Relaxed surfaces of TmFeO3 (Pnma)

Miller indices refer to the conventional cell with roughly a = 5.6 Å, b = 7.6 Å, c = 5.3 Å. A slab's termination, or an adsorbate's site, needn't be the most stable one. Unless it was free, the lattice is the bulk crystal's, which may come from another functional.

A (100) slab with H added as an adsorbate (8 Fe, 1 H, 24 O and 8 Tm atoms, net moment 1 μB), relaxed in r2SCAN+U with the first 12 atoms held:
41
Lattice="5.2071 0 0 0 7.5739 0 0 0 25.7869" pbc="T T F"
O 0.813 3.942 6.648
O 0.815 7.421 6.648
O 3.186 5.681 7.14
Tm 0.142 1.895 7.264
O 2.226 1.895 7.619
Fe 2.49 3.927 7.552
Fe 2.49 7.435 7.553
Tm 0.029 5.682 7.722
O 4.178 0.466 8.558
O 4.179 3.322 8.561
O 1.648 7.099 9.249
O 1.652 4.262 9.251
Tm 2.783 1.893 9.833
O 4.566 5.68 9.946
Fe 5.197 3.812 10.214
Fe 5.2 7.541 10.235
O 0.641 1.89 10.42
Tm 2.516 5.681 10.727
O 3.614 3.325 11.335
O 3.611 0.476 11.358
O 1.036 4.249 11.92
O 1.014 7.078 11.935
Tm 5.104 1.902 12.593
O 3.245 5.699 12.887
Fe 2.596 0.039 13.094
Fe 2.611 3.76 13.079
O 1.953 1.895 13.404
Tm 0.182 5.605 13.364
O 4.256 3.368 14.017
O 4.237 0.517 14.099
O 1.515 4.318 14.731
O 1.439 6.98 14.657
Tm 2.834 1.991 15.546
Fe 0.054 0.183 15.832
Fe 0.022 3.564 15.877
O 0.811 1.83 16.244
Tm 2.523 5.723 16.152
O 3.508 0.086 16.545
O 3.507 3.847 16.63
O 0.687 6.22 17.103
H 0.247 6.234 17.954

A (100) slab with H added as an adsorbate (8 Fe, 1 H, 24 O and 8 Tm atoms, net moment 1 μB), relaxed in r2SCAN+U with the first 12 atoms held:
41
Lattice="5.2071 0 0 0 7.5739 0 0 0 25.7869" pbc="T T F"
O 0.813 3.942 6.648
O 0.815 7.421 6.648
O 3.186 5.681 7.14
Tm 0.142 1.895 7.264
O 2.226 1.895 7.619
Fe 2.49 3.927 7.552
Fe 2.49 7.435 7.553
Tm 0.029 5.682 7.722
O 4.178 0.466 8.558
O 4.179 3.322 8.561
O 1.648 7.099 9.249
O 1.652 4.262 9.251
Tm 2.786 1.899 9.822
O 4.563 5.681 9.943
Fe 5.198 3.827 10.241
Fe 5.202 7.541 10.209
O 0.642 1.903 10.396
Tm 2.511 5.676 10.733
O 3.62 0.466 11.328
O 3.607 3.307 11.353
O 1.027 7.144 11.939
O 1 4.285 11.965
Tm 5.119 1.852 12.551
O 3.251 5.664 12.869
Fe 2.631 0.039 13.055
Fe 2.578 3.749 13.071
O 1.937 1.892 13.383
Tm 0.18 5.786 13.451
O 4.271 0.446 14.031
O 4.228 3.191 14.084
O 1.575 4.293 14.727
O 1.63 7.15 14.768
Tm 2.83 1.788 15.501
O 4.766 5.63 15.584
Fe 5.101 3.739 15.679
Fe 5.193 0.067 15.881
Tm 2.744 5.702 16.046
O 0.763 2.009 16.42
O 3.449 0.125 16.745
O 3.484 3.573 16.662
H 0.712 2.034 17.383

A (100) slab with H added as an adsorbate (8 Fe, 1 H, 24 O and 8 Tm atoms, net moment 1 μB), relaxed in r2SCAN+U with the first 12 atoms held:
41
Lattice="5.2071 0 0 0 7.5739 0 0 0 25.7869" pbc="T T F"
O 0.813 3.942 6.648
O 0.815 7.421 6.648
O 3.186 5.681 7.14
Tm 0.142 1.895 7.264
O 2.226 1.895 7.619
Fe 2.49 3.927 7.552
Fe 2.49 7.435 7.553
Tm 0.029 5.682 7.722
O 4.178 0.466 8.558
O 4.179 3.322 8.561
O 1.648 7.099 9.249
O 1.652 4.262 9.251
Tm 2.785 1.89 9.822
O 4.562 5.678 9.939
Fe 5.205 3.82 10.236
Fe 5.201 7.535 10.225
O 0.642 1.893 10.411
Tm 2.51 5.692 10.725
O 3.615 0.456 11.33
O 3.621 3.297 11.34
O 1.008 4.287 11.949
O 1.011 7.119 11.961
Tm 5.102 1.845 12.578
O 3.261 5.661 12.869
Fe 2.601 3.749 13.009
Fe 2.63 0.025 13.065
O 1.952 1.892 13.321
Tm 0.179 5.725 13.48
O 4.243 0.44 14.068
O 4.228 3.264 14.074
O 1.601 4.23 14.709
O 1.664 7.113 14.752
Tm 2.666 1.962 15.462
O 4.816 5.643 15.657
Fe 0.083 0.161 15.821
Fe 5.119 3.649 15.754
Tm 2.762 5.596 15.963
O 0.685 1.995 16.257
O 3.417 3.606 16.677
O 3.38 0.201 16.858
H 3.485 0.519 17.761

A (100) slab with H added as an adsorbate (8 Fe, 1 H, 24 O and 8 Tm atoms, net moment 1 μB), relaxed in r2SCAN+U with the first 12 atoms held:
41
Lattice="5.2071 0 0 0 7.5739 0 0 0 25.7869" pbc="T T F"
O 0.813 3.942 6.648
O 0.815 7.421 6.648
O 3.186 5.681 7.14
Tm 0.142 1.895 7.264
O 2.226 1.895 7.619
Fe 2.49 3.927 7.552
Fe 2.49 7.435 7.553
Tm 0.029 5.682 7.722
O 4.178 0.466 8.558
O 4.179 3.322 8.561
O 1.648 7.099 9.249
O 1.652 4.262 9.251
Tm 2.786 1.885 9.82
O 4.56 5.68 9.938
Fe 5.204 3.821 10.21
Fe 5.203 7.53 10.253
O 0.642 1.884 10.411
Tm 2.509 5.686 10.727
O 3.624 3.318 11.318
O 3.612 0.478 11.355
O 1.023 4.228 11.934
O 0.993 7.061 11.981
Tm 5.108 1.935 12.569
O 3.264 5.699 12.868
Fe 2.639 3.755 13.014
Fe 2.592 0.031 13.06
O 1.953 1.892 13.322
Tm 0.181 5.538 13.501
O 4.278 3.398 14.023
O 4.19 0.602 14.135
O 1.64 4.177 14.733
O 1.617 7.055 14.721
Tm 2.691 2.072 15.47
Fe 0.018 0.13 15.648
O 4.8 5.764 15.683
Fe 5.152 3.588 15.959
Tm 2.737 5.553 15.998
O 0.689 1.786 16.237
O 3.374 0.235 16.793
O 3.362 3.653 16.781
H 3.579 0.507 17.694

A (100) slab with H added as an adsorbate (8 Fe, 1 H, 24 O and 8 Tm atoms, net moment 1 μB), relaxed in r2SCAN+U with the first 12 atoms held:
41
Lattice="5.2071 0 0 0 7.5739 0 0 0 25.7869" pbc="T T F"
O 0.813 3.942 6.648
O 0.815 7.421 6.648
O 3.186 5.681 7.14
Tm 0.142 1.895 7.264
O 2.226 1.895 7.619
Fe 2.49 3.927 7.552
Fe 2.49 7.435 7.553
Tm 0.029 5.682 7.722
O 4.178 0.466 8.558
O 4.179 3.322 8.561
O 1.648 7.099 9.249
O 1.652 4.262 9.251
Tm 2.781 1.9 9.818
O 4.546 5.701 9.937
Fe 5.187 3.836 10.2
Fe 0 7.542 10.239
O 0.643 1.888 10.414
Tm 2.512 5.633 10.756
O 3.606 3.352 11.274
O 3.624 0.519 11.377
O 0.921 4.232 11.955
O 1.003 7.051 11.973
Tm 5.054 2.008 12.537
O 3.269 5.75 12.947
Fe 2.576 0.077 13.028
Fe 2.589 3.776 13.036
O 1.871 1.889 13.351
Tm 0.184 5.603 13.462
O 4.269 3.398 14.138
O 4.162 0.647 14.155
O 1.596 7.129 14.762
O 1.552 4.199 14.912
Tm 2.614 2.088 15.432
Fe 5.197 0.19 15.646
O 4.814 5.799 15.717
Fe 5.116 3.665 15.837
Tm 2.748 5.641 15.975
O 0.599 1.884 16.249
O 3.446 3.681 16.748
O 3.348 0.278 16.808
H 3.542 0.603 17.694

A (100) slab with H added as an adsorbate (8 Fe, 1 H, 24 O and 8 Tm atoms, net moment 1 μB), relaxed in r2SCAN+U with the first 12 atoms held:
41
Lattice="5.2071 0 0 0 7.5739 0 0 0 25.7869" pbc="T T F"
O 0.813 3.942 6.648
O 0.815 7.421 6.648
O 3.186 5.681 7.14
Tm 0.142 1.895 7.264
O 2.226 1.895 7.619
Fe 2.49 3.927 7.552
Fe 2.49 7.435 7.553
Tm 0.029 5.682 7.722
O 4.178 0.466 8.558
O 4.179 3.322 8.561
O 1.648 7.099 9.249
O 1.652 4.262 9.251
Tm 2.783 1.89 9.821
O 4.557 5.678 9.933
Fe 5.203 3.824 10.237
Fe 5.201 7.535 10.226
O 0.645 1.896 10.414
Tm 2.512 5.692 10.725
O 3.615 0.458 11.328
O 3.613 3.299 11.34
O 1.001 4.292 11.957
O 1.01 7.113 11.953
Tm 5.101 1.858 12.577
O 3.274 5.657 12.868
Fe 2.592 3.749 13.011
Fe 2.633 0.02 13.058
O 1.944 1.893 13.322
Tm 0.188 5.74 13.493
O 4.247 0.467 14.07
O 4.212 3.278 14.071
O 1.559 4.225 14.719
O 1.69 7.085 14.719
Tm 2.643 1.898 15.457
Fe 5.094 3.626 15.745
O 4.817 5.693 15.724
Fe 0.007 0.125 15.857
Tm 2.723 5.589 15.971
O 0.628 1.927 16.21
O 3.398 3.58 16.65
O 3.223 0.148 16.902
H 3.373 0.429 17.809

A (100) slab (8 Fe, 24 O and 8 Tm atoms), relaxed in r2SCAN+U with the first 12 atoms held:
40
Lattice="5.2071 0 0 0 7.5739 0 0 0 25.7869" pbc="T T F"
O 0.813 3.942 6.648
O 0.815 7.421 6.648
O 3.186 5.681 7.14
Tm 0.142 1.895 7.264
O 2.226 1.895 7.619
Fe 2.49 3.927 7.552
Fe 2.49 7.435 7.553
Tm 0.029 5.682 7.722
O 4.178 0.466 8.558
O 4.179 3.322 8.561
O 1.648 7.099 9.249
O 1.652 4.262 9.251
Tm 2.784 1.895 9.824
O 4.557 5.681 9.938
Fe 5.2 3.827 10.226
Fe 5.199 7.536 10.227
O 0.644 1.894 10.404
Tm 2.513 5.683 10.733
O 3.612 0.471 11.337
O 3.613 3.316 11.339
O 1.009 4.258 11.949
O 1.009 7.104 11.949
Tm 5.117 1.894 12.553
O 3.248 5.681 12.881
Fe 2.597 0.038 13.062
Fe 2.598 3.748 13.059
O 1.953 1.894 13.348
Tm 0.181 5.681 13.462
O 4.253 0.478 14.038
O 4.252 3.31 14.039
O 1.575 4.253 14.728
O 1.575 7.109 14.725
Tm 2.637 1.895 15.563
Fe 5.096 0.141 15.732
Fe 5.099 3.648 15.733
O 4.83 5.682 15.666
Tm 2.749 5.681 16.023
O 0.586 1.894 16.146
O 3.419 0.154 16.637
O 3.422 3.635 16.639
